Crystal record: Hf2SiP3 (P-4m2)

The starting structure is a guess, made by putting other elements into another crystal's structure, and relaxing or resizing it with learned potentials.

The geometry is from PBEsol (our DFT code, 420 eV cutoff) under symmetry constraints. Values from the machine-learned potential MACE-MPA-0 follow a separate relaxation.

Computing times, on virtual CPUs of a shared AMD EPYC server
Method | k-points | One run
PBEsol (our DFT code) | 10×10×4 | 39 s on 1 CPU
r2SCAN (our DFT code) | 10×10×4 | 55 s on 1 CPU
TM (VASP) | 10×10×4 | not given
HSE06 (our DFT code) | 8×8×3 | 61 s on 2 CPUs
RPA@r2SCAN (VASP) | n/a | not given
MACE-MPA-0 | n/a | under 1 s on 1 CPU
One run is the wall time to compute the 6-atom cell from scratch, at fixed geometry with those k-points, plus any analysis of its bands, orbitals and charges, which differs between methods. The RPA's time for a cell covers about twenty starts of its program, on the primitive cell and several k-meshes, which count as one run.

PBEsol: This metal's shear constants change too much with the k-mesh or smearing to give. The formation energy's elemental references include orthorhombic P. The plasma energy is the unscreened one, from the bands' slopes on the Fermi surface, which was sampled on a fine grid of its own, and not on the k-mesh. It is not the plasmon's energy, which is shifted by transitions between bands. Among metals that have been measured, Drude fits to optical data mostly come within 10% of such values for simple and noble metals. They are up to about 40% lower for transition metals and their compounds, and lower still for strongly correlated ones. The mean over directions is a root mean square, and can be far from the value in any one direction: here the values in the basal plane and along c differ by a factor of up to 2.4. Spin-orbit coupling can matter with Hf: in tests on metals with 5d elements, it lowered the plasma energy by 5% typically and 17% at most. The product ρλ of resistivity and mean free path follows from the Fermi surface alone, which was sampled on a fine grid of its own, and not on the k-mesh. It assumes one mean free path λ for all electrons, and gives neither ρ nor λ by itself. The smaller it is, the less resistivity a thin film's or wire's surfaces add. As a guide to real films it is rough: among metals that have been measured, fits to resistivity against thickness match it for some, and are larger for most, at times tenfold. The mean over directions is a harmonic one, and can be far from the value in any one direction: here the values in the basal plane and along c differ by a factor of up to 4.7. Spin-orbit coupling can matter with Hf: in tests on W and Pt, it raised ρλ by 10 to 25%.

Property | PBEsol | MACE-MPA-0
Formation energy (eV/atom) | −0.972 | −0.874
Volume per atom (Å³) | 15.95 | 16.53
Drude plasma energy (mean over directions), in eV | 4.02 | n/a
Resistivity times mean free path, ρλ (mean over directions), in 10⁻¹⁶ Ω m² | 21.3 | n/a

It has no band gap in PBEsol, and the states at the Fermi level are mainly P p and Hf d. It has none in HSE06 either.

At 0 K, r2SCAN in our DFT code finds an imaginary vibration in a supercell of 192 atoms, which may only come from too few k-points. The RPA's numerical error is about 5 meV per atom in a crystal with a clear gap and 15 in one without, or at times three times that, so it doesn't resolve smaller differences. In RPA@r2SCAN (VASP), at the PBEsol geometry and so with some strain energy, this crystal's formation energy from the elements is −0.872 eV/atom.

data_Hf2SiP3
_symmetry_space_group_name_H-M 'P-4m2'
_symmetry_Int_Tables_number 115
_cell_length_a 3.472
_cell_length_b 3.472
_cell_length_c 7.941
_cell_angle_alpha 90
_cell_angle_beta 90
_cell_angle_gamma 90
loop_
_atom_site_label
_atom_site_fract_x
_atom_site_fract_y
_atom_site_fract_z
Si1 0 0 0
P1 0.5 0.5 0
P2 0.5 0 0.3903
Hf1 0 0.5 0.2683